Relaxed crystal structures

Sc2Nb3Si3 (P63/mcm), relaxed in r2SCAN:
{"group": "P6_3/mcm", "cell": {"a": 7.634, "c": 5.381}, "sites": [["Sc", "4d", "1/3", "2/3", 0], ["Nb", "6g", 0.242, 0, 0.25], ["Si", "6g", 0.6116, 0, 0.25]]}
